Relaxed surfaces of Ac2S3 (Pnma)

Miller indices refer to the conventional cell with roughly a = 11.6 Å, b = 4.3 Å, c = 11.2 Å. A slab's termination, or an adsorbate's site, needn't be the most stable one. Unless it was free, the lattice is the bulk crystal's, which may come from another functional.

A (013) slab (32 Ac and 48 S atoms), relaxed in r2SCAN:
80
Lattice="11.5575 0 0 0 17.0459 0 0 0 25.5214" pbc="T T F"
S 2.897 8.245 7.897
S 2.882 16.768 7.897
Ac 5.887 7.935 8.063
Ac 11.449 16.458 8.063
S 10.383 2.139 8.156
Ac 3.687 2.494 8.201
S 6.953 10.662 8.156
Ac 2.092 11.017 8.201
S 5.402 4.972 8.253
S 0.376 13.495 8.253
S 1.662 4.619 8.8
S 8.527 6.874 8.836
S 4.117 13.142 8.8
S 8.809 15.397 8.836
S 6.277 1.446 8.978
Ac 0.094 7.051 8.959
S 11.06 9.969 8.978
Ac 5.685 15.574 8.959
Ac 8.075 3.875 9.277
Ac 9.261 12.398 9.277
Ac 0.175 2.717 10.665
Ac 5.604 11.24 10.665
Ac 3.716 5.592 10.787
Ac 2.063 14.115 10.787
S 10.289 5.276 11.046
S 5.317 8.182 10.954
S 7.048 13.799 11.046
S 0.462 16.705 10.954
S 3.185 2.538 11.07
S 2.594 11.061 11.07
S 1.439 7.66 11.52
S 4.34 16.183 11.52
S 8.962 1.8 11.701
S 8.374 10.323 11.701
S 6.432 4.649 11.785
S 10.904 13.172 11.785
Ac 5.93 1.674 11.946
Ac 11.406 10.197 11.946
Ac 8.03 7.228 11.951
Ac 9.306 15.751 11.951
Ac 2.251 0.333 13.571
Ac 0.151 5.887 13.575
Ac 3.528 8.856 13.571
Ac 5.628 14.41 13.575
S 0.653 2.912 13.737
S 5.126 11.435 13.737
S 3.183 5.761 13.82
S 2.595 14.284 13.82
S 10.118 8.424 14.001
S 7.218 16.947 14.001
S 4.51 2.285 14.476
S 8.963 5.023 14.451
S 1.269 10.808 14.476
S 8.373 13.546 14.451
S 6.24 7.902 14.568
S 11.096 16.425 14.568
Ac 9.495 1.969 14.734
Ac 7.841 10.492 14.734
Ac 5.954 4.844 14.856
Ac 11.382 13.367 14.856
Ac 2.296 3.686 16.245
Ac 3.482 12.209 16.245
S 0.498 6.115 16.543
S 5.281 14.638 16.543
Ac 5.873 0.51 16.562
Ac 11.464 9.033 16.562
S 2.749 0.687 16.685
S 7.441 2.942 16.722
S 3.03 9.21 16.685
S 9.896 11.465 16.722
S 11.181 2.589 17.268
Ac 9.466 5.067 17.321
S 6.155 11.112 17.268
Ac 7.87 13.59 17.321
S 4.605 5.422 17.365
S 1.174 13.945 17.365
Ac 5.671 8.149 17.458
Ac 0.108 16.672 17.458
S 8.661 7.839 17.624
S 8.676 16.362 17.624

A (100) slab (8 Ac and 12 S atoms), relaxed in r2SCAN:
20
Lattice="4.2753 0 0 0 11.2278 0 0 0 26.888" pbc="T T F"
S 1.069 3.638 7.87
Ac 3.206 5.321 8.5
S 3.206 0.47 9.195
S 1.069 7.211 9.735
Ac 1.069 1.942 10.417
Ac 3.206 9.207 10.591
S 3.206 4.187 11.112
S 1.069 10.593 12.057
Ac 1.069 5.72 12.718
S 3.206 7.852 13.22
S 1.069 2.238 13.668
Ac 3.206 0.106 14.17
S 3.206 4.979 14.831
S 1.069 9.801 15.776
Ac 1.069 3.593 16.297
Ac 3.206 7.556 16.471
S 3.206 1.597 17.153
S 1.069 6.084 17.693
Ac 1.069 10.935 18.388
S 3.206 9.252 19.018

A (101) slab (16 Ac and 24 S atoms), relaxed in r2SCAN:
40
Lattice="4.2753 0 0 0 16.1133 0 0 0 31.4299" pbc="T T F"
S 3.206 0.5 7.935
S 1.069 12.863 8.4
S 3.206 4.371 8.981
Ac 1.069 2.047 9.164
Ac 1.069 10.449 9.73
Ac 3.206 14.328 9.811
S 3.206 8.22 9.897
Ac 1.069 5.985 10.177
S 3.206 0.982 11.211
S 3.206 11.454 11.406
S 1.069 14.234 12.107
S 1.069 3.81 12.236
S 1.069 7.056 12.963
Ac 1.069 0.909 13.205
Ac 3.206 9.08 13.261
Ac 3.206 4.938 14.121
Ac 3.206 13.165 14.113
S 1.069 10.872 14.372
S 3.206 2.068 15.105
S 1.069 14.991 15.451
S 3.206 8.014 15.979
S 1.069 4.823 16.325
S 3.206 12.132 17.058
Ac 1.069 1.953 17.309
Ac 1.069 9.839 17.317
Ac 3.206 5.982 18.225
Ac 1.069 13.924 18.169
S 3.206 15.948 18.467
S 3.206 3.081 19.193
S 3.206 8.77 19.323
S 1.069 11.55 20.024
S 1.069 5.909 20.219
Ac 3.206 0.906 21.253
S 1.069 14.784 21.532
Ac 1.069 8.676 21.619
Ac 3.206 12.555 21.7
Ac 3.206 4.843 22.266
S 1.069 2.519 22.449
S 3.206 10.141 23.03
S 1.069 6.391 23.495

A (301) slab (24 Ac and 36 S atoms), relaxed in r2SCAN with the first 22 atoms held:
60
Lattice="4.2753 0 0 0 35.611 0 0 0 26.8385" pbc="T T F"
S 1.069 13.693 11.544
S 3.206 10.665 11.651
S 3.206 35.163 11.913
S 1.069 21.536 12.001
S 3.206 18.517 12.311
S 3.206 31.147 12.569
Ac 3.206 15.528 12.671
Ac 1.069 33.287 12.806
Ac 3.206 23.431 13.125
Ac 3.206 5.794 13.183
S 3.206 26.998 13.379
S 1.069 7.98 13.459
Ac 1.069 11.547 13.714
Ac 1.069 29.184 13.656
Ac 3.206 1.691 14.032
Ac 1.069 19.45 14.168
S 1.069 3.831 14.27
S 1.069 16.461 14.527
S 3.206 13.442 14.837
S 1.069 35.426 14.925
S 1.069 24.313 15.188
S 3.206 21.285 15.295
S 1.069 2.97 8.123
S 3.206 24.421 8.369
S 1.069 11.355 8.467
S 3.206 7.692 8.618
S 3.206 20.366 8.873
Ac 3.206 4.891 9.031
Ac 1.069 22.58 9.186
Ac 3.206 12.904 9.536
S 3.206 16.264 9.686
Ac 3.206 30.979 9.718
S 1.069 32.945 9.724
Ac 1.069 18.453 10.01
S 1.069 28.871 10.129
Ac 1.069 1.119 10.183
Ac 1.069 8.93 10.159
Ac 3.206 26.486 10.373
S 1.069 5.707 10.989
S 3.206 2.805 11.309
S 1.069 24.803 11.31
S 3.206 10.175 15.528
S 1.069 32.173 15.529
S 3.206 29.271 15.849
Ac 1.069 8.492 16.466
S 3.206 6.107 16.71
Ac 3.206 26.048 16.68
Ac 3.206 33.859 16.656
Ac 3.206 16.525 16.829
S 3.206 2.033 17.115
Ac 1.069 3.999 17.121
S 1.069 18.714 17.152
Ac 1.069 22.074 17.302
Ac 3.206 12.398 17.652
Ac 1.069 30.087 17.807
S 1.069 14.612 17.966
S 1.069 27.286 18.22
S 3.206 23.623 18.372
S 1.069 10.557 18.469
S 3.206 32.008 18.716

A (013) slab (48 Ac and 72 S atoms), relaxed in r2SCAN with the first 40 atoms held:
120
Lattice="11.5575 0 0 0 17.0459 0 0 0 31.1534" pbc="T T F"
Ac 2.207 0.264 13.532
Ac 3.572 8.787 13.532
Ac 0.072 5.856 13.635
Ac 5.707 14.379 13.635
S 3.124 5.758 13.747
S 2.655 14.281 13.747
S 0.542 2.863 13.808
S 5.237 11.386 13.808
S 10.176 8.442 13.926
S 7.161 16.965 13.926
S 4.397 2.336 14.411
S 1.382 10.859 14.411
S 6.32 7.914 14.529
S 11.016 16.437 14.529
S 8.903 5.02 14.59
S 8.433 13.543 14.59
Ac 5.851 4.922 14.702
Ac 11.486 13.445 14.702
Ac 9.351 1.991 14.805
Ac 7.986 10.514 14.805
Ac 2.207 3.481 16.348
Ac 3.572 12.004 16.348
Ac 5.707 0.55 16.451
Ac 0.072 9.073 16.451
S 2.655 0.452 16.563
S 0.542 6.08 16.624
S 3.124 8.975 16.563
S 5.237 14.603 16.624
S 7.161 3.136 16.742
S 10.176 11.659 16.742
S 4.397 5.552 17.227
S 1.382 14.075 17.227
S 11.016 2.608 17.345
S 6.32 11.131 17.345
S 8.903 8.237 17.406
S 8.433 16.76 17.406
Ac 5.851 8.139 17.518
Ac 11.486 16.662 17.518
Ac 9.351 5.207 17.621
Ac 7.986 13.73 17.621
S 2.903 8.227 7.899
S 2.876 16.75 7.899
Ac 5.9 7.939 8.037
Ac 11.437 16.462 8.037
S 10.358 2.134 8.173
Ac 3.651 2.489 8.175
S 5.384 4.975 8.218
S 6.978 10.657 8.173
Ac 2.128 11.012 8.175
S 0.395 13.498 8.218
S 1.612 4.608 8.762
S 8.529 6.87 8.793
S 4.167 13.13 8.762
S 8.808 15.393 8.793
S 6.254 1.457 8.954
Ac 0.066 7.047 8.955
S 11.082 9.98 8.954
Ac 5.713 15.57 8.955
Ac 8.056 3.883 9.265
Ac 9.28 12.405 9.265
Ac 0.135 2.723 10.694
Ac 3.671 5.619 10.713
Ac 5.643 11.246 10.694
Ac 2.108 14.142 10.713
S 5.326 8.19 10.919
S 0.453 16.713 10.919
S 3.142 2.555 11.035
S 2.637 11.078 11.035
S 10.255 5.287 11.067
S 7.082 13.81 11.067
S 1.407 7.634 11.516
S 4.372 16.157 11.516
S 8.921 1.827 11.723
S 6.403 4.675 11.745
S 8.415 10.35 11.723
S 10.933 13.198 11.745
Ac 5.873 1.681 11.904
Ac 8.032 7.279 11.939
Ac 11.463 10.204 11.904
Ac 9.305 15.802 11.939
Ac 5.684 3.791 19.249
Ac 2.253 6.716 19.214
Ac 0.094 12.314 19.249
Ac 3.526 15.239 19.214
S 5.155 0.797 19.408
S 2.636 3.644 19.431
S 0.624 9.32 19.408
S 3.142 12.167 19.431
S 7.186 6.36 19.638
S 10.15 14.883 19.638
S 1.303 0.185 20.086
S 8.416 2.916 20.119
S 4.476 8.708 20.086
S 8.921 11.439 20.119
S 11.104 5.804 20.235
S 6.232 14.327 20.235
Ac 9.45 8.376 20.441
Ac 7.886 16.899 20.441
Ac 11.422 2.749 20.459
Ac 5.914 11.272 20.459
Ac 3.501 1.589 21.888
Ac 2.277 10.112 21.888
S 5.303 4.015 22.199
Ac 5.845 6.947 22.199
S 0.475 12.538 22.199
Ac 11.491 15.47 22.199
S 9.946 0.864 22.391
S 2.75 7.125 22.36
S 7.391 9.387 22.391
S 3.029 15.648 22.36
S 6.174 0.497 22.935
S 11.162 9.02 22.935
Ac 7.907 2.983 22.978
S 1.199 3.337 22.98
Ac 9.429 11.506 22.978
S 4.58 11.86 22.98
Ac 0.121 6.055 23.116
Ac 5.658 14.578 23.116
S 8.682 5.767 23.255
S 8.654 14.29 23.255
